Relaxed surfaces of LiNaHfZr3N6 (P3112)

Miller indices refer to the conventional cell with roughly a = 5.6 Å, c = 15.7 Å. A slab's termination, or an adsorbate's site, needn't be the most stable one. Unless it was free, the lattice is the bulk crystal's, which may come from another functional.

A (2-1-14) slab (15 Hf, 15 Li, 90 N, 15 Na and 45 Zr atoms), relaxed in r2SCAN:
180
Lattice="9.7493 0 0 0 19.3258 0 0 0 24.4068" pbc="T T F"
Na 5.89 3.713 7.312
Na 2.657 10.199 7.3
Na 5.893 16.589 7.255
N 0.956 2.029 7.536
N 7.713 2.002 7.547
N 7.749 14.892 7.533
N 4.482 8.46 7.586
N 7.472 8.464 7.553
N 0.977 14.949 7.551
Zr 2.712 0.546 7.665
Zr 5.992 0.569 7.678
N 0.938 5.293 7.721
N 7.678 5.368 7.735
Zr 9.235 6.95 7.717
Zr 2.846 7.046 7.692
N 4.552 11.74 7.695
N 1.116 12.031 7.731
Zr 9.16 13.316 7.738
Zr 5.946 13.4 7.7
Zr 2.578 13.553 7.668
Li 2.576 16.608 7.721
N 7.679 18.258 7.73
N 4.32 18.435 7.653
Zr 9.211 0.494 7.792
N 4.309 1.95 7.788
Li 2.586 3.649 7.75
Hf 9.238 3.596 7.758
N 4.323 5.561 7.761
Zr 6.016 6.928 7.774
N 1.076 8.363 7.789
Hf 5.975 10.038 7.78
Li 9.076 10.024 7.801
N 7.538 11.781 7.763
N 4.348 14.788 7.759
Hf 9.189 16.445 7.78
N 0.998 18.23 7.754
N 2.795 0.386 9.748
N 5.902 0.426 9.73
Zr 4.337 18.145 9.729
N 9.218 3.795 9.83
Zr 4.305 5.296 9.848
N 2.659 6.87 9.757
N 9.367 6.863 9.806
N 5.943 10.245 9.846
Zr 1.105 11.745 9.845
Zr 4.281 11.692 9.848
N 2.81 13.307 9.752
N 5.872 13.323 9.772
N 9.172 16.64 9.832
Na 1.115 2.048 9.947
Li 7.537 2.027 9.89
Hf 4.359 2.119 9.874
Zr 7.532 5.186 9.902
Zr 1.102 5.281 9.899
N 5.993 6.73 9.931
Hf 1.093 8.548 9.86
Li 4.332 8.511 9.944
Zr 7.599 11.737 9.929
N 9.164 13.187 9.898
Li 7.573 14.935 9.885
Hf 4.361 14.961 9.882
Zr 1.158 18.139 9.888
Zr 7.516 18.116 9.881
N 9.181 0.321 9.959
N 2.839 3.734 10.022
N 5.876 3.674 10.043
Na 7.622 8.473 9.976
N 9.333 10.148 10.018
N 2.627 10.191 10.036
Na 1.077 14.933 9.983
N 2.802 16.643 9.998
N 5.867 16.62 10.025
N 7.515 5.189 12.048
N 0.964 18.109 12.048
Hf 9.226 0.438 12.124
N 0.987 11.712 12.106
N 7.705 11.655 12.086
N 4.305 15.073 12.091
N 7.696 18.078 12.061
Li 2.728 0.407 12.202
Na 5.936 0.42 12.196
N 4.326 2.198 12.204
Zr 2.689 3.607 12.213
Zr 5.939 3.65 12.216
Zr 9.208 3.661 12.214
N 1.08 5.084 12.18
N 4.498 5.249 12.17
Na 2.717 6.873 12.203
Hf 5.918 6.873 12.203
Li 9.217 6.873 12.203
N 4.498 8.496 12.237
N 1.08 8.661 12.227
Zr 2.689 10.138 12.194
Zr 5.939 10.095 12.191
Zr 9.208 10.085 12.192
N 4.326 11.548 12.202
Li 2.728 13.338 12.204
Na 5.936 13.326 12.211
Zr 2.751 16.536 12.203
Zr 5.933 16.536 12.203
Zr 9.185 16.536 12.203
N 0.987 2.033 12.3
N 7.705 2.091 12.321
Hf 9.226 13.307 12.283
N 7.696 14.994 12.345
N 4.305 17.998 12.316
N 7.515 8.556 12.359
N 0.964 14.962 12.358
N 2.627 3.555 14.371
N 9.333 3.598 14.388
Na 7.622 5.272 14.431
N 2.839 10.011 14.385
N 5.876 10.072 14.363
N 9.181 13.424 14.448
N 2.802 16.428 14.409
N 5.867 16.451 14.382
Na 1.077 18.138 14.424
N 9.164 0.559 14.509
Zr 7.599 2.009 14.478
Hf 1.093 5.198 14.546
Li 4.332 5.235 14.463
N 5.993 7.015 14.476
Zr 1.102 8.464 14.507
Zr 7.532 8.559 14.505
Hf 4.359 11.627 14.533
Na 1.115 11.697 14.46
Li 7.537 11.719 14.516
Zr 1.158 14.932 14.518
Zr 7.516 14.956 14.526
Hf 4.361 18.111 14.524
Li 7.573 18.137 14.522
N 5.872 0.422 14.635
Zr 1.105 2.001 14.562
Zr 4.281 2.053 14.559
N 5.943 3.501 14.561
N 2.659 6.876 14.65
N 9.367 6.882 14.601
Zr 4.305 8.449 14.558
N 9.218 9.95 14.577
N 9.172 16.431 14.575
N 2.81 0.438 14.655
N 5.902 13.32 14.676
N 2.795 13.36 14.659
Zr 4.337 14.926 14.678
N 7.538 1.964 16.644
Hf 5.975 3.708 16.626
Li 9.076 3.721 16.606
N 1.076 5.383 16.618
Zr 6.016 6.817 16.633
N 4.323 8.184 16.646
Hf 9.238 10.149 16.649
N 4.309 11.795 16.619
Zr 9.211 13.252 16.615
Hf 9.189 16.627 16.627
N 4.348 18.283 16.648
Zr 2.578 0.193 16.739
Zr 5.946 0.345 16.707
Zr 9.16 0.43 16.668
N 1.116 1.715 16.676
N 4.552 2.005 16.712
Zr 2.846 6.699 16.715
Zr 9.235 6.796 16.69
N 7.678 8.377 16.672
N 0.938 8.452 16.686
Li 2.586 10.096 16.656
Zr 2.712 13.199 16.742
Zr 5.992 13.177 16.729
N 0.998 14.841 16.653
N 7.679 14.813 16.677
Li 2.576 16.463 16.685
N 4.482 5.285 16.821
N 4.32 14.636 16.753
N 7.472 5.281 16.854
N 0.956 11.716 16.871
N 7.713 11.743 16.86
N 0.977 18.122 16.856
N 7.749 18.179 16.874
Na 2.657 3.547 17.107
Na 5.89 10.033 17.095
Na 5.893 16.482 17.152

A (2-1-13) slab (15 Hf, 15 Li, 90 N, 15 Na and 45 Zr atoms), relaxed in r2SCAN with the first 65 atoms held:
180
Lattice="9.7493 0 0 4.8746 17.8337 0 0 0 27.5445" pbc="T T F"
N 4.318 9.858 11.609
Zr 2.711 8.424 11.771
Zr 5.961 8.424 11.77
Zr 9.19 8.407 11.803
N 10.819 6.985 11.92
N 4.465 6.86 12.051
N 7.494 6.9 12.101
Na 2.704 5.227 12.189
Hf 5.914 5.227 12.189
Li 9.204 5.227 12.189
N 4.465 3.594 12.327
N 7.494 3.554 12.277
N 1.07 3.469 12.458
Zr 2.711 2.03 12.607
Zr 5.961 2.03 12.608
Zr 9.19 2.047 12.575
N 4.318 0.596 12.769
N 0.98 0.448 12.921
N 7.703 0.509 12.91
Li 7.584 16.673 13.013
Na 10.835 16.674 13.012
Hf 14.104 16.69 12.982
N 5.851 15.012 13.101
N 12.561 14.987 13.126
N 9.179 14.954 13.311
Zr 4.327 13.478 13.429
Zr 7.576 13.478 13.429
Zr 10.868 13.478 13.429
N 9.179 12.001 13.546
N 12.561 11.969 13.731
Li 7.584 10.282 13.844
Na 10.835 10.282 13.845
N 5.851 11.943 13.756
N 2.828 8.613 13.947
N 5.855 8.674 13.936
Hf 4.355 10.265 13.875
N 9.193 8.525 14.088
Zr 10.836 7.092 14.249
Zr 4.315 7.074 14.282
Zr 7.586 7.091 14.25
N 5.945 5.653 14.399
N 9.34 5.528 14.53
N 2.619 5.568 14.58
Li 4.33 3.895 14.668
Na 7.579 3.895 14.668
Hf 10.789 3.895 14.668
N 2.619 2.222 14.756
N 9.34 2.262 14.806
N 5.945 2.136 14.937
Zr 1.087 0.697 15.087
Zr 4.315 0.715 15.054
Zr 7.586 0.698 15.086
N 14.067 17.098 15.248
N 10.729 16.949 15.4
N 7.703 17.01 15.389
Na 5.96 15.341 15.491
Li 12.459 15.341 15.492
Hf 9.229 15.357 15.461
N 7.687 13.654 15.605
N 10.726 13.68 15.58
N 4.304 13.622 15.79
Zr 5.994 12.145 15.907
Zr 9.202 12.145 15.907
Zr 12.45 12.145 15.907
N 4.304 10.669 16.025
N 10.787 5.959 7.513
Zr 2.579 4.436 7.65
Na 5.895 1.632 7.663
Zr 9.289 4.489 7.722
N 4.114 3.199 7.928
N 7.894 2.96 7.973
N 1.016 3.05 7.97
Li 2.727 1.462 8.221
N 5.858 17.584 8.195
Hf 9.203 1.337 8.312
N 12.611 17.601 8.265
N 9.19 17.621 8.44
Na 10.762 12.941 8.528
Zr 7.593 16.206 8.517
Zr 10.846 16.259 8.531
Zr 14.1 16.132 8.636
N 9.224 14.794 8.703
N 5.875 14.534 8.83
N 12.577 14.575 8.806
N 5.839 11.275 9.038
N 12.601 11.264 9.049
Li 7.462 12.908 9.016
Hf 4.329 12.833 9.084
N 9.191 11.219 9.282
Zr 4.332 9.746 9.421
Zr 7.525 9.86 9.375
Zr 10.852 9.911 9.39
Hf 10.821 6.68 9.458
Na 7.491 6.602 9.575
N 2.631 8.252 9.601
N 9.346 8.26 9.561
N 5.96 8.403 9.616
N 2.61 4.874 9.694
N 9.292 4.883 9.734
Zr 4.353 3.463 9.935
Li 4.461 6.61 9.923
Zr 7.482 3.391 10.038
N 5.967 4.848 10.12
Zr 1.111 3.379 10.222
N 9.245 1.883 10.329
N 5.876 1.782 10.433
N 2.806 1.855 10.449
Li 7.501 0.142 10.522
Hf 4.37 0.296 10.47
Na 1.133 0.149 10.589
N 7.651 16.299 10.601
N 10.786 16.362 10.585
Zr 9.219 14.796 10.812
N 14.071 16.259 10.828
Zr 6.037 14.792 10.934
Zr 12.402 14.768 10.925
N 4.301 13.277 11.104
N 7.687 13.294 11.261
N 10.742 13.287 11.285
Na 5.968 11.604 11.418
Li 12.441 11.621 11.352
Hf 9.221 11.654 11.358
N 7.693 9.972 11.458
N 10.769 10.02 11.462
N 7.646 10.628 16.243
Na 5.987 8.949 16.275
Hf 9.223 8.884 16.339
Li 2.635 8.997 16.32
N 10.79 10.595 16.273
N 7.712 7.301 16.435
N 10.753 7.357 16.418
N 4.343 7.234 16.61
Zr 5.962 5.711 16.71
Zr 2.645 5.855 16.721
Zr 9.168 5.774 16.783
N 10.851 4.359 16.926
N 4.473 4.208 17.05
Na 2.747 2.616 17.053
Li 9.206 2.614 17.072
N 7.528 4.228 17.103
Hf 5.959 2.426 17.25
N 7.468 0.848 17.304
N 1.061 0.896 17.355
N 4.471 0.862 17.365
Zr 10.894 16.99 17.442
N 9.213 15.742 17.596
Zr 7.736 17.193 17.62
Zr 14.006 17.219 17.619
Li 7.656 13.898 17.81
Hf 4.268 13.975 17.806
N 12.592 15.668 17.752
N 5.846 12.414 18.046
N 9.182 12.185 18.148
N 12.602 12.411 18.077
Zr 4.335 10.727 18.241
Na 10.746 13.993 18.226
N 5.853 15.668 18.19
Zr 10.808 10.743 18.312
Zr 7.603 10.771 18.314
N 9.184 9.369 18.407
Hf 4.371 7.669 18.638
Li 7.485 7.652 18.641
N 2.831 9.35 18.657
N 5.828 9.312 18.668
N 9.169 5.843 18.914
N 2.819 6.027 18.902
N 5.823 6.047 18.888
Zr 4.341 4.393 19.113
Zr 10.855 4.53 19.089
Na 10.771 7.712 19.088
Zr 7.674 4.38 19.153
Hf 1.079 1.494 19.326
N 5.936 2.982 19.293
Li 3.988 1.485 19.447
N 2.599 3.029 19.451
N 9.335 3.029 19.451
N 7.388 17.698 19.739
N 14.335 17.693 19.785
Na 7.652 1.339 19.926
Zr 5.983 16.37 20.085
